Relaxed point defects in Mg2GeO4 (Imma)

Each is one defect in a periodic cell, named by the atoms that it adds and removes. Nearby atoms may have rearranged, and its site needn't be the most stable one. Unless it was free, the lattice is the bulk crystal's, which may come from another functional.

O in place of one Ge atom (Ge11Mg24O49, charge -3, atomic moments summing to 0.9 μB), loosely relaxed in r2SCAN:
84
Lattice="8.8362 2.9353 4.1777 8.8362 -2.9353 -4.1777 0 5.8706 -8.3555" pbc="T T T"
O 9.444 2.685 -11.485
O 8.775 3.084 -10.268
Mg 8.829 1.34 -9.408
Ge 5.865 2.963 -8.37
Ge 11.796 2.97 -8.351
O 4.553 4.418 -8.373
O 7.17 4.402 -8.404
O 10.501 4.421 -8.383
O 13.109 4.42 -8.369
O 7.162 1.47 -8.347
O 10.491 1.479 -8.345
Mg 8.828 4.364 -7.264
Mg 2.849 4.439 -7.212
Mg 14.752 4.396 -7.216
O 5.883 2.879 -6.508
O 11.775 2.89 -6.492
O 5.872 5.968 -6.535
O 11.802 5.969 -6.548
Mg 4.409 1.499 -6.282
Mg 7.355 1.468 -6.255
Mg 10.298 1.474 -6.25
Mg 13.241 1.489 -6.27
O 8.83 0.096 -6.091
O 8.822 2.834 -6.093
O 8.807 5.859 -6.109
O 14.703 5.962 -6.053
O 2.957 2.879 -6.038
O 14.694 2.86 -6.035
O 2.979 5.977 -6.019
Mg 5.942 4.462 -5.337
Mg 11.689 4.491 -5.32
O 10.393 6.842 -4.332
Ge 8.819 -0.08 -4.197
O 4.274 1.487 -4.203
O 7.518 1.517 -4.202
O 10.121 1.508 -4.2
O 13.378 1.477 -4.198
Ge 8.821 2.907 -4.174
Ge 14.685 2.943 -4.188
Ge 2.967 2.954 -4.19
O 7.52 4.302 -4.157
O 10.115 4.276 -4.156
O 4.279 4.43 -4.167
O 13.382 4.432 -4.183
Ge 8.808 5.9 -4.229
O 7.341 6.992 -4.246
O 7.365 -1.181 -4.133
O 10.326 -1.144 -4.119
Mg 5.923 1.458 -3.035
Mg 11.724 1.46 -3.038
O 2.954 -0.065 -2.341
O 8.828 -0.064 -2.269
O 14.706 -0.066 -2.337
O 2.96 3.046 -2.34
O 8.819 3.006 -2.267
O 14.691 3.046 -2.342
O 8.836 5.773 -2.31
Mg 7.305 -1.414 -2.187
Mg 10.349 -1.406 -2.144
Mg 7.356 4.404 -2.116
Mg 10.297 4.402 -2.122
O 5.826 -0.072 -1.861
O 11.838 -0.068 -1.862
O 5.861 3.03 -1.872
O 11.792 3.038 -1.877
Mg 2.912 1.488 -1.183
Mg 14.767 1.49 -1.176
Mg 8.826 1.486 -1.08
O 10.53 1.458 -0.052
Ge 5.861 0.018 -0.014
Ge 11.81 0.029 -0.02
O 4.544 1.487 -0.004
O 7.129 1.453 -0.045
O 13.121 1.499 -0.013
Ge 5.885 2.934 -0.007
Ge 11.779 2.938 -0.012
O 7.158 4.443 -0.034
O 10.502 4.446 -0.039
Mg 8.83 4.392 1.132
O 8.839 2.728 1.851
Mg 4.439 1.477 2.081
Mg 7.412 1.514 2.144
Mg 10.245 1.488 2.097
Mg 13.225 1.477 2.076

O in place of one Ge atom (Ge11Mg24O49, charge -5, atomic moments summing to 0.9 μB), loosely relaxed in r2SCAN:
84
Lattice="8.8362 2.9353 4.1777 8.8362 -2.9353 -4.1777 0 5.8706 -8.3555" pbc="T T T"
Mg 7.355 4.232 -10.65
Mg 10.232 4.365 -10.49
O 8.823 3.136 -10.134
Mg 8.844 1.442 -9.473
O 10.554 1.43 -8.35
Ge 11.812 2.951 -8.38
O 13.106 4.393 -8.386
Ge 11.81 5.863 -8.36
O 15.756 5.862 -8.361
O 7.191 1.44 -8.291
Ge 5.887 2.958 -8.284
O 4.527 4.386 -8.309
O 7.123 4.415 -8.284
O 10.547 4.416 -8.346
Mg 8.851 4.35 -7.322
Mg 14.817 4.5 -7.254
Mg 2.872 4.383 -7.201
O 11.834 2.85 -6.513
O 5.835 6.011 -6.542
O 11.803 5.954 -6.506
O 5.922 2.872 -6.42
Mg 10.36 1.456 -6.275
Mg 4.477 1.439 -6.233
Mg 7.41 1.455 -6.232
Mg 13.229 7.315 -6.22
Mg 10.232 7.362 -6.231
O 8.89 0.095 -6.077
O 8.928 2.84 -6.116
O 8.864 5.846 -6.105
O 2.953 5.946 -6.054
O 3.02 2.831 -6.032
O 14.736 2.888 -6.037
O 14.642 5.913 -5.921
Mg 11.808 4.42 -5.344
Mg 6.078 4.575 -5.282
O 13.4 1.473 -4.26
O 7.181 6.577 -4.301
O 4.331 1.438 -4.172
O 10.238 1.527 -4.218
O 7.65 1.618 -4.221
Ge 3.035 2.927 -4.184
Ge 8.947 2.927 -4.182
Ge 14.73 2.929 -4.181
O 4.328 4.418 -4.192
Ge 8.865 5.867 -4.218
O 10.258 7.053 -4.242
O 10.259 -1.197 -4.123
O 7.185 -0.725 -4.064
Ge 8.866 -0.011 -4.147
O 7.651 4.236 -4.143
O 10.237 4.329 -4.147
O 13.399 4.384 -4.104
Mg 6.078 1.284 -3.08
Mg 11.808 1.436 -3.021
O 14.641 -0.054 -2.443
O 2.952 -0.089 -2.312
O 8.865 0.01 -2.26
O 3.02 3.027 -2.336
O 14.736 2.969 -2.326
O 8.889 5.761 -2.288
O 8.928 3.017 -2.25
Mg 4.477 4.419 -2.132
Mg 7.41 4.401 -2.132
Mg 10.361 4.401 -2.09
O 11.803 -0.097 -1.858
O 5.921 2.987 -1.944
O 11.835 3.006 -1.853
O 5.835 -0.154 -1.822
Mg 2.871 1.475 -1.167
Mg 14.816 1.357 -1.109
Mg 8.852 1.507 -1.043
O 7.126 1.444 -0.082
O 4.524 1.473 -0.056
Ge 5.887 2.897 -0.08
O 7.19 4.417 -0.073
Ge 5.874 -0.004 -0.004
O 10.549 1.441 -0.019
O 13.106 1.464 0.021
Ge 11.813 2.908 0.014
O 10.552 4.427 -0.015
Mg 8.844 4.414 1.109
O 8.823 2.72 1.768
Mg 4.393 1.477 2.033
Mg 7.354 1.626 2.288

O in place of one Ge atom (Ge11Mg24O49, charge +1, atomic moments summing to 0.8 μB), loosely relaxed in r2SCAN:
84
Lattice="8.8362 2.9353 4.1777 8.8362 -2.9353 -4.1777 0 5.8706 -8.3555" pbc="T T T"
O 8.827 3.073 -10.327
Mg 8.854 1.356 -9.44
Ge 5.909 2.933 -8.35
Ge 11.785 2.916 -8.38
O 4.591 4.391 -8.361
O 7.203 4.411 -8.363
O 10.482 4.396 -8.378
O 13.101 4.393 -8.388
Ge 5.86 5.851 -8.375
Ge 11.762 5.86 -8.355
O 7.202 1.441 -8.34
O 10.49 1.439 -8.34
Mg 2.973 4.367 -7.173
Mg 8.845 4.386 -7.22
Mg 14.61 4.444 -7.127
O 5.891 2.833 -6.499
O 11.8 2.849 -6.523
O 5.859 5.921 -6.506
O 11.805 5.911 -6.509
Mg 7.303 7.213 -6.375
Mg 7.36 1.45 -6.255
Mg 10.324 1.474 -6.274
Mg 13.238 7.337 -6.255
Mg 10.373 7.281 -6.185
O 14.738 2.855 -6.054
O 8.844 0.091 -6.038
O 2.937 2.81 -6.01
O 8.832 2.848 -6.048
O 2.948 5.947 -6.05
O 8.82 5.965 -6.023
O 14.736 5.981 -6.027
Mg 5.911 4.376 -5.337
Mg 11.818 4.374 -5.339
O 7.444 7.661 -4.347
O 7.324 -1.217 -4.161
Ge 8.943 0 -4.178
O 4.239 1.433 -4.171
O 7.528 1.464 -4.187
O 10.153 1.507 -4.195
O 13.427 1.459 -4.193
Ge 2.968 2.922 -4.166
Ge 8.823 2.891 -4.184
Ge 14.727 2.932 -4.188
O 10.211 4.274 -4.164
O 4.274 4.39 -4.187
O 7.581 4.429 -4.2
O 13.434 4.399 -4.185
Ge 9.081 5.744 -4.197
O 10.339 7.045 -4.223
O 10.273 -1.251 -4.142
Mg 5.891 1.457 -3.03
Mg 11.771 1.453 -3.039
O 8.822 5.795 -2.373
O 2.893 -0.088 -2.289
O 8.826 -0.074 -2.322
O 14.751 -0.102 -2.337
O 2.963 3.018 -2.325
O 8.821 3.024 -2.324
O 14.713 3.016 -2.34
Mg 10.335 -1.463 -2.16
Mg 7.35 -1.426 -2.088
Mg 4.425 4.399 -2.108
Mg 7.358 4.404 -2.126
Mg 10.318 4.354 -2.058
Mg 13.247 4.386 -2.088
O 5.867 -0.084 -1.868
O 5.898 3.02 -1.879
O 11.797 -0.07 -1.844
O 11.778 2.983 -1.835
Mg 8.84 1.467 -1.171
Mg 14.569 1.473 -1.224
Mg 2.955 1.483 -1.147
O 4.601 1.466 0.002
O 7.203 1.453 -0.014
O 13.056 1.463 0.038
Ge 5.898 2.929 -0.029
Ge 11.754 2.914 0.025
O 7.216 4.399 -0.021
O 10.446 4.381 0.013
O 10.429 1.461 0.059
Mg 8.823 4.47 1.147
Mg 4.405 1.458 2.075
O 8.671 2.817 2.421
O 8.333 2.838 3.779

Mg in place of one O atom (Ge12Mg25O47, charge +2), loosely relaxed in r2SCAN:
84
Lattice="8.8362 2.9353 4.1777 8.8362 -2.9353 -4.1777 0 5.8706 -8.3555" pbc="T T T"
O 8.823 3.079 -10.624
Mg 4.396 4.389 -10.381
Mg 7.293 4.404 -10.401
Mg 10.231 4.478 -10.327
Mg 8.8 1.461 -9.504
O 7.159 1.441 -8.354
Ge 11.745 2.955 -8.353
O 13.06 4.426 -8.354
O 10.439 1.463 -8.343
Ge 5.853 2.917 -8.313
O 4.556 4.409 -8.313
O 7.151 4.422 -8.332
O 10.44 4.44 -8.3
Ge 5.853 5.849 -8.276
Ge 17.494 5.83 -8.264
Ge 11.785 5.866 -8.276
Mg 2.899 4.428 -7.164
Mg 8.79 4.425 -7.165
Mg 14.657 4.427 -7.171
O 5.866 2.816 -6.473
O 11.751 2.848 -6.504
O 5.873 5.98 -6.446
O 11.791 5.955 -6.415
Mg 7.359 1.41 -6.271
Mg 10.297 1.499 -6.276
Mg 13.2 1.485 -6.28
O 8.964 -0.028 -6.123
O 8.811 2.832 -6.079
O 14.646 2.85 -6.065
Mg 10.344 7.323 -6.146
O 2.868 2.823 -6.041
O 2.876 6.005 -6.026
O 8.822 6.001 -6.01
O 14.698 5.966 -5.989
Mg 5.848 4.371 -5.321
Mg 11.742 4.373 -5.305
O 7.641 1.352 -4.265
O 13.37 1.455 -4.208
O 10.192 1.553 -4.198
Ge 8.847 2.912 -4.234
Ge 2.888 2.957 -4.213
Ge 14.648 2.952 -4.204
O 4.192 4.4 -4.18
O 7.505 4.374 -4.193
Ge 8.798 5.843 -4.159
O 7.461 7.335 -4.178
O 7.42 -1.538 -4.108
Ge 8.961 -0.07 -4.138
O 4.146 1.464 -4.14
O 10.097 4.389 -4.139
O 13.366 4.388 -4.145
O 10.066 7.362 -4.116
Mg 11.78 1.468 -3.023
Mg 7.039 1.443 -2.429
O 14.75 -0.055 -2.308
O 2.941 2.943 -2.301
O 8.66 2.911 -2.317
O 14.71 2.977 -2.342
O 8.761 5.76 -2.304
O 2.957 0.03 -2.216
O 8.669 0.023 -2.183
Mg 7.259 4.417 -2.153
Mg 13.204 -1.436 -2.083
Mg 4.378 1.473 -2.068
Mg 10.226 4.376 -2.065
Mg 13.226 4.382 -2.049
O 5.794 2.917 -1.9
O 5.812 -0.001 -1.827
O 11.713 -0.033 -1.796
O 11.688 2.997 -1.817
Mg 1.716 1.505 -1.671
Mg 14.662 1.493 -1.105
Mg 9.06 1.507 -0.988
O 7.078 4.385 -0.127
O 4.598 1.48 0.015
O 7.228 1.505 -0.041
Ge 11.76 2.931 0.028
Ge 5.827 2.952 0.021
O 13.061 1.487 0.08
O 10.363 4.365 0.087
O 10.515 1.49 0.184
Mg 8.544 4.396 1.027
Mg 7.347 1.476 2.094
O 8.965 3.002 2.396

Mg in place of one O atom (Ge12Mg25O47, charge +4), loosely relaxed in r2SCAN:
84
Lattice="8.8362 2.9353 4.1777 8.8362 -2.9353 -4.1777 0 5.8706 -8.3555" pbc="T T T"
O 8.861 3.104 -10.697
Mg 13.248 4.414 -10.37
Mg 4.364 4.387 -10.349
Mg 10.306 4.426 -10.243
Mg 8.868 1.44 -9.508
O 7.214 1.466 -8.383
Ge 5.894 2.94 -8.35
O 7.201 4.451 -8.37
O 10.49 1.448 -8.332
Ge 11.784 2.932 -8.317
O 4.597 4.422 -8.323
O 10.447 4.412 -8.274
O 13.054 4.423 -8.312
Ge 17.472 5.683 -8.261
Ge 5.9 5.869 -8.268
Ge 11.732 5.855 -8.253
Mg 2.947 4.426 -7.172
Mg 8.812 4.429 -7.15
Mg 14.645 4.393 -7.138
O 5.923 2.842 -6.5
O 11.801 2.83 -6.468
Mg 7.412 1.543 -6.365
O 5.884 5.968 -6.429
O 11.75 5.96 -6.401
Mg 4.469 1.454 -6.259
Mg 10.358 1.485 -6.26
Mg 13.238 1.476 -6.251
Mg 7.349 7.275 -6.252
Mg 10.317 7.324 -6.187
O 2.992 2.826 -6.06
O 8.895 2.832 -6.055
O 14.72 2.807 -6.061
O 8.976 -0.084 -5.953
O 2.91 5.978 -5.996
O 8.832 5.993 -5.99
O 14.724 5.991 -6.028
Mg 5.877 4.39 -5.321
Mg 11.809 4.377 -5.301
O 7.524 1.52 -4.323
O 7.52 -1.426 -4.214
O 10.137 1.432 -4.188
O 13.432 1.459 -4.15
Ge 14.73 2.935 -4.23
Ge 2.975 2.962 -4.239
Ge 8.887 2.994 -4.213
O 7.54 4.374 -4.188
O 10.174 4.392 -4.159
Ge 8.845 5.811 -4.154
O 7.417 7.298 -4.173
Ge 8.702 0.179 -4.142
O 4.31 1.44 -4.09
O 4.253 4.384 -4.146
O 13.459 4.367 -4.146
O 10.081 7.359 -4.12
Mg 6.086 1.503 -3.14
Mg 11.77 1.434 -3.029
O 8.86 -0.099 -2.366
Mg 16.478 1.468 -2.371
O 8.816 2.972 -2.363
Mg 1.477 1.466 -2.283
O 2.898 2.918 -2.307
O 14.924 2.923 -2.309
O 8.834 5.768 -2.325
O 2.867 0.025 -2.243
O 14.9 0.034 -2.245
Mg 7.302 -1.419 -2.065
Mg 7.361 4.378 -2.099
Mg 10.324 4.381 -2.075
O 5.745 2.907 -1.858
O 11.781 -0.056 -1.78
O 5.766 0.04 -1.838
O 11.874 2.976 -1.844
Mg 4.11 1.468 -1.722
Mg 8.856 1.507 -1.101
Mg 14.393 1.499 -1.061
O 7.174 4.359 -0.078
O 7.206 1.472 0.042
Ge 5.896 2.94 0.027
Ge 11.763 2.908 -0.009
O 10.54 4.387 -0.039
O 4.622 1.513 0.147
O 10.447 1.484 0.081
O 13.002 1.476 0.172
O 8.94 3.015 2.466

Mg in place of one O atom (Ge12Mg25O47, charge -2), relaxed in r2SCAN:
84
Lattice="8.8362 2.9353 4.1777 8.8362 -2.9353 -4.1777 0 5.8706 -8.3555" pbc="T T T"
Mg 7.376 4.335 -10.423
Mg 10.285 4.268 -10.222
O 8.815 2.986 -9.832
Mg 8.844 1.239 -8.803
O 10.729 1.537 -8.39
Ge 11.945 2.968 -8.352
O 4.571 4.474 -8.37
O 13.17 4.454 -8.386
O 6.99 1.499 -8.331
Ge 5.818 2.958 -8.335
O 10.597 4.439 -8.277
O 7.14 4.455 -8.333
Mg 8.845 4.341 -7.351
Mg 3.029 4.375 -7.193
Mg 14.801 4.505 -7.241
O 8.886 0.383 -6.964
O 5.851 2.875 -6.493
O 11.868 2.891 -6.498
O 5.898 5.996 -6.495
O 11.8 6.018 -6.475
Mg 10.341 1.544 -6.343
Mg 7.379 1.422 -6.248
Mg 4.434 1.457 -6.248
O 8.86 5.937 -6.203
O 8.844 2.903 -6.081
O 14.714 2.91 -6.061
O 3.014 5.977 -6.064
O 3.016 2.849 -6.033
O 14.64 5.967 -5.977
Mg 5.98 4.426 -5.362
Mg 11.752 4.441 -5.348
Ge 8.633 -2.118 -4.602
Ge 8.887 5.723 -4.382
O 7.427 1.633 -4.265
O 4.284 1.463 -4.171
O 13.412 1.47 -4.217
O 10.24 1.662 -4.236
Ge 8.765 2.862 -4.193
Ge 3.046 2.966 -4.191
Ge 14.652 2.969 -4.196
O 10.127 4.339 -4.182
O 4.404 4.436 -4.174
O 7.567 4.397 -4.174
O 10.302 7.001 -4.203
O 7.562 7.061 -4.199
Ge 9.834 -0.209 -4.093
O 13.302 4.399 -4.126
Mg 5.955 1.475 -3.057
Mg 11.832 1.491 -3.024
Mg 8.974 7.747 -2.961
O 8.988 -0.18 -2.363
O 14.729 -0.073 -2.381
O 2.914 -0.018 -2.28
O 8.837 3.04 -2.306
O 14.692 2.994 -2.32
O 3.017 3.064 -2.346
O 8.885 5.896 -2.163
Mg 4.429 -1.406 -2.082
Mg 13.261 -1.424 -2.126
Mg 4.47 4.438 -2.107
Mg 10.324 4.444 -2.121
Mg 7.388 4.492 -2.117
O 5.935 -0.059 -1.866
O 5.912 3.039 -1.896
O 11.79 3.025 -1.859
O 11.814 -0.034 -1.798
Mg 8.864 1.434 -1.223
Mg 14.534 1.444 -1.206
Mg 3.09 1.556 -1.169
O 7.154 4.426 -0.077
O 10.541 4.426 -0.056
Ge 5.925 0.027 -0.002
Ge 11.788 0.052 0.044
O 4.648 1.483 -0.014
O 7.243 1.482 -0.024
O 10.447 1.507 0.027
Ge 5.944 2.95 -0.049
Ge 11.752 2.97 0.008
O 13.029 1.548 0.05
O 15.752 0.957 0.16
Mg 8.841 4.458 0.919
Mg 7.37 1.481 2.107
Mg 10.298 1.527 2.136
O 8.772 2.936 2.094

Mg in place of one O atom (Ge12Mg25O47, charge -4), loosely relaxed in r2SCAN:
84
Lattice="8.8362 2.9353 4.1777 8.8362 -2.9353 -4.1777 0 5.8706 -8.3555" pbc="T T T"
Mg 9.705 2.088 -10.112
O 4.459 4.782 -8.575
Ge 5.905 2.991 -8.487
O 13.229 4.698 -8.454
O 10.338 1.187 -8.363
O 7.158 4.63 -8.408
O 10.544 4.671 -8.391
O 7.15 1.225 -8.264
Ge 11.891 3.109 -8.304
Mg 8.841 4.324 -7.423
Mg 3.112 4.347 -7.349
Mg 14.773 4.44 -7.207
O 2.639 6.031 -6.592
O 14.834 6.195 -6.554
O 5.774 5.971 -6.512
O 11.875 6.011 -6.492
O 5.85 2.828 -6.38
O 11.769 2.862 -6.398
Mg 7.274 1.496 -6.283
Mg 10.306 1.504 -6.333
O 8.801 0.132 -6.192
Mg 7.336 7.224 -6.236
Mg 10.326 7.245 -6.213
O 8.81 2.868 -6.098
O 8.84 5.829 -6.118
O 2.945 2.897 -6.032
O 14.672 2.875 -6.006
Mg 5.935 4.413 -5.346
Mg 11.707 4.457 -5.327
Mg 17.532 3.104 -4.442
O 7.531 -1.258 -4.259
O 10.171 -1.186 -4.264
Ge 8.835 0.095 -4.256
O 10.135 1.547 -4.256
O 4.14 1.421 -4.169
O 13.49 1.387 -4.169
O 7.521 1.525 -4.243
Ge 3.03 2.992 -4.153
Ge 8.821 2.96 -4.221
O 7.54 4.377 -4.155
O 10.098 4.354 -4.158
Ge 8.837 5.839 -4.233
O 10.321 6.948 -4.206
O 7.399 7.013 -4.247
Ge 8.8 -2.863 -4.098
Ge 14.552 2.979 -4.115
O 13.001 3.944 -4.008
O 4.576 3.996 -4.026
Mg 5.843 1.645 -3.119
Mg 11.813 1.643 -3.107
O 8.839 0.055 -2.376
O 14.806 -0.065 -2.286
O 2.837 -0.033 -2.307
O 2.934 3.013 -2.27
O 8.813 3.054 -2.338
Mg 4.483 -1.35 -2.178
Mg 13.176 -1.442 -2.152
O 14.646 2.963 -2.227
O 8.853 5.868 -2.233
Mg 7.409 -1.339 -2.1
Mg 10.339 -1.209 -2.142
Mg 4.42 4.387 -2.066
Mg 7.329 4.446 -2.129
Mg 10.302 4.442 -2.123
Mg 13.218 4.405 -2.069
O 5.922 0.115 -1.953
O 11.836 0.085 -1.929
O 5.968 3.061 -1.81
O 11.662 3.064 -1.816
Mg 14.674 1.431 -1.056
Mg 2.988 1.464 -1.085
Mg 8.819 1.537 -1.147
Ge 5.845 0.102 -0.066
Ge 11.85 0.123 -0.022
O 10.422 1.52 0.041
O 4.637 1.615 0
O 13.008 1.631 -0.011
Ge 5.996 2.972 0.041
Ge 11.638 2.998 0.023
O 7.365 4.416 0.009
O 10.286 4.425 -0.004
O 7.238 1.513 0.051
Mg 8.856 4.209 1.404
O 8.826 2.664 2.377

Mg in place of one O atom (Ge12Mg25O47, charge +3, atomic moments summing to 0.6 μB), loosely relaxed in r2SCAN:
84
Lattice="8.8362 2.9353 4.1777 8.8362 -2.9353 -4.1777 0 5.8706 -8.3555" pbc="T T T"
O 8.823 3.091 -10.662
Mg 13.241 4.424 -10.38
Mg 4.349 4.381 -10.333
Mg 10.279 4.446 -10.301
Mg 8.855 1.446 -9.503
O 7.203 1.46 -8.372
O 7.186 4.445 -8.356
O 10.497 1.457 -8.348
Ge 5.895 2.935 -8.335
Ge 11.779 2.944 -8.334
O 4.589 4.414 -8.301
O 10.445 4.416 -8.296
O 13.06 4.433 -8.316
Ge 17.505 5.763 -8.268
Ge 5.895 5.866 -8.262
Ge 11.723 5.858 -8.26
Mg 2.929 4.431 -7.17
Mg 8.813 4.43 -7.159
Mg 14.67 4.407 -7.151
O 5.935 2.823 -6.482
O 11.799 2.837 -6.485
O 5.883 5.976 -6.421
O 11.733 5.958 -6.403
Mg 7.438 1.499 -6.331
Mg 10.345 1.49 -6.274
Mg 13.24 1.479 -6.263
Mg 4.477 1.446 -6.245
Mg 7.355 7.3 -6.239
Mg 10.3 7.332 -6.19
O 8.936 -0.038 -6.065
O 3 2.825 -6.056
O 8.889 2.846 -6.057
O 14.72 2.815 -6.068
O 2.907 5.991 -6.008
O 8.824 5.988 -5.994
O 14.704 5.986 -6.011
Mg 5.891 4.386 -5.32
Mg 11.795 4.374 -5.301
O 7.629 1.432 -4.296
O 7.436 -1.471 -4.228
O 10.191 1.478 -4.204
O 13.427 1.459 -4.172
Ge 14.723 2.935 -4.231
Ge 2.977 2.963 -4.233
Ge 8.897 2.952 -4.203
O 4.256 4.392 -4.156
O 7.544 4.364 -4.18
O 10.164 4.399 -4.155
Ge 8.839 5.83 -4.151
O 7.456 7.321 -4.167
Ge 8.877 0.048 -4.138
O 4.334 1.437 -4.078
O 13.447 4.364 -4.138
O 10.085 7.373 -4.13
Mg 6.159 1.459 -3.138
Mg 11.782 1.441 -3.03
Mg 16.467 1.479 -2.372
O 8.795 -0.068 -2.287
O 14.869 0.033 -2.259
O 2.908 2.931 -2.314
O 14.892 2.913 -2.311
O 8.826 2.983 -2.346
O 8.837 5.771 -2.317
O 2.861 0.028 -2.238
Mg 1.462 1.483 -2.231
Mg 7.291 -1.417 -2.072
Mg 7.365 4.378 -2.104
Mg 10.323 4.383 -2.072
O 5.756 2.897 -1.875
O 5.745 0.03 -1.825
O 11.781 -0.046 -1.781
Mg 4.122 1.469 -1.75
O 11.877 2.979 -1.832
Mg 8.846 1.513 -1.091
Mg 14.398 1.486 -1.04
O 7.162 4.359 -0.084
O 7.194 1.474 0.049
Ge 5.891 2.938 0.017
Ge 11.761 2.913 0.005
O 10.552 4.393 -0.023
O 4.618 1.511 0.134
O 10.445 1.489 0.084
O 12.995 1.475 0.183
O 8.903 2.993 2.41

Mg in place of one O atom (Ge12Mg25O47, charge +1, atomic moments summing to 0.8 μB), loosely relaxed in r2SCAN:
84
Lattice="8.8362 2.9353 4.1777 8.8362 -2.9353 -4.1777 0 5.8706 -8.3555" pbc="T T T"
Ge 8.818 2.969 -12.419
O 8.794 3.07 -10.521
Mg 4.386 4.39 -10.378
Mg 7.292 4.395 -10.4
Mg 10.21 4.469 -10.323
Mg 8.796 1.445 -9.484
O 7.141 1.438 -8.353
Ge 11.748 2.948 -8.352
O 13.079 4.417 -8.355
O 10.448 1.451 -8.337
Ge 5.849 2.923 -8.313
O 4.557 4.414 -8.305
O 7.139 4.423 -8.325
O 10.457 4.435 -8.299
Ge 5.857 5.855 -8.268
Ge 11.8 5.86 -8.288
Mg 2.905 4.413 -7.165
Mg 8.79 4.421 -7.185
Mg 14.712 4.442 -7.19
O 5.863 2.818 -6.472
O 11.748 2.842 -6.505
O 11.793 5.949 -6.43
O 5.879 5.994 -6.437
Mg 7.361 1.404 -6.274
Mg 10.286 1.491 -6.267
Mg 13.191 1.48 -6.277
O 8.94 -0.022 -6.164
Mg 10.32 7.306 -6.168
O 8.799 2.837 -6.091
O 14.636 2.859 -6.074
O 2.884 2.819 -6.036
O 2.882 5.992 -6.022
O 8.802 5.978 -6.028
O 14.68 5.967 -5.987
Mg 5.857 4.378 -5.321
Mg 11.729 4.375 -5.306
O 7.632 1.384 -4.263
O 13.354 1.459 -4.211
O 10.209 1.631 -4.209
Ge 2.884 2.941 -4.206
Ge 8.844 2.926 -4.234
Ge 14.635 2.953 -4.207
O 4.196 4.388 -4.172
O 7.504 4.383 -4.188
Ge 8.816 5.866 -4.159
O 7.54 7.385 -4.164
O 7.423 -1.485 -4.088
Ge 8.939 -0.052 -4.122
O 4.158 1.46 -4.133
O 10.089 4.381 -4.14
O 13.356 4.392 -4.142
O 10.148 7.213 -4.142
Mg 11.763 1.464 -3.021
Mg 7.037 1.439 -2.421
O 14.72 -0.049 -2.303
O 2.92 2.922 -2.29
O 8.652 2.921 -2.297
O 14.699 2.982 -2.343
O 8.759 5.749 -2.287
O 2.948 0.021 -2.227
Mg 7.253 4.421 -2.157
Mg 13.202 -1.441 -2.083
O 8.643 0.043 -2.124
Mg 4.358 1.468 -2.057
Mg 10.233 4.376 -2.077
Mg 13.229 4.381 -2.043
O 5.779 2.915 -1.896
O 11.715 -0.05 -1.805
O 5.797 0.002 -1.819
O 11.702 2.997 -1.821
Mg 1.662 1.459 -1.63
Mg 14.696 1.499 -1.097
Mg 9.031 1.529 -0.948
O 7.058 4.392 -0.131
O 4.582 1.48 0.019
O 7.194 1.512 -0.042
Ge 11.77 2.926 0.023
Ge 5.812 2.955 0.03
O 13.075 1.483 0.074
O 10.379 4.368 0.055
O 10.536 1.476 0.158
Mg 8.566 4.402 0.971
Mg 7.374 1.524 2.113
O 8.93 2.941 2.212

Mg in place of one O atom (Ge12Mg25O47, charge -1, atomic moments summing to 0.5 μB), loosely relaxed in r2SCAN:
84
Lattice="8.8362 2.9353 4.1777 8.8362 -2.9353 -4.1777 0 5.8706 -8.3555" pbc="T T T"
Mg 7.393 4.277 -10.464
Mg 10.236 4.329 -10.319
O 8.897 2.878 -10.051
Mg 8.698 1.271 -8.853
O 10.672 1.538 -8.459
O 4.559 4.478 -8.459
Ge 5.77 2.973 -8.415
Ge 11.891 3.005 -8.357
O 7.142 4.436 -8.38
O 13.151 4.438 -8.435
O 6.922 1.552 -8.281
O 10.558 4.426 -8.342
Mg 8.84 4.402 -7.328
Mg 14.826 4.473 -7.242
O 8.838 0.41 -6.998
Mg 4.143 4.432 -6.566
O 11.834 2.888 -6.525
O 5.675 3.012 -6.518
Mg 1.476 4.519 -6.533
O 5.766 5.874 -6.524
O 11.784 5.991 -6.548
Mg 10.288 1.555 -6.34
Mg 7.349 1.453 -6.239
O 2.921 2.957 -6.067
O 8.771 2.954 -6.07
O 2.943 5.931 -6.121
O 8.784 5.92 -6.126
O 14.722 2.909 -6.039
O 14.632 5.965 -6.05
Mg 6.257 4.394 -5.277
Mg 11.709 4.47 -5.35
O 7.374 1.794 -4.27
O 4.388 4.456 -4.309
O 10.296 7.071 -4.262
Ge 9.34 -0.143 -4.21
O 4.245 1.492 -4.217
O 13.372 1.481 -4.217
O 10.199 1.67 -4.241
Ge 2.97 2.927 -4.178
Ge 8.804 2.955 -4.168
Ge 14.608 2.972 -4.173
O 10.124 4.381 -4.16
Ge 8.908 5.889 -4.224
O 7.585 7.259 -4.242
O 13.275 4.414 -4.148
O 7.622 4.528 -4.028
Mg 5.907 1.505 -3.069
Mg 11.762 1.494 -3.046
O 8.891 -0.154 -2.36
O 14.69 -0.106 -2.381
O 2.908 -0.036 -2.339
O 8.829 3.041 -2.27
O 14.659 3.031 -2.302
O 2.981 3.076 -2.348
Mg 13.218 -1.419 -2.162
O 8.943 5.909 -2.174
Mg 4.403 -1.418 -2.143
Mg 4.456 4.448 -2.136
Mg 10.302 4.407 -2.118
Mg 13.208 4.401 -2.1
Mg 7.407 4.484 -2.036
O 5.919 -0.068 -1.939
O 11.747 -0.081 -1.884
O 11.76 3.041 -1.881
O 5.89 3.057 -1.889
Mg 8.813 1.437 -1.208
Mg 14.634 1.44 -1.2
Mg 2.954 1.516 -1.175
Ge 17.528 0.152 -0.153
Ge 5.902 0.021 -0.1
O 4.584 1.475 -0.051
O 10.5 4.423 -0.051
Ge 11.777 0.043 -0.024
O 7.18 1.452 -0.024
O 10.438 1.481 -0.022
O 13.027 1.519 -0.032
Ge 5.876 2.957 -0.047
Ge 11.732 2.952 -0.023
O 7.119 4.424 -0.02
O 15.941 1.054 0.108
Mg 8.807 4.439 1.031
Mg 7.34 1.445 2.046
Mg 10.287 1.473 2.095
O 8.774 2.865 2.145
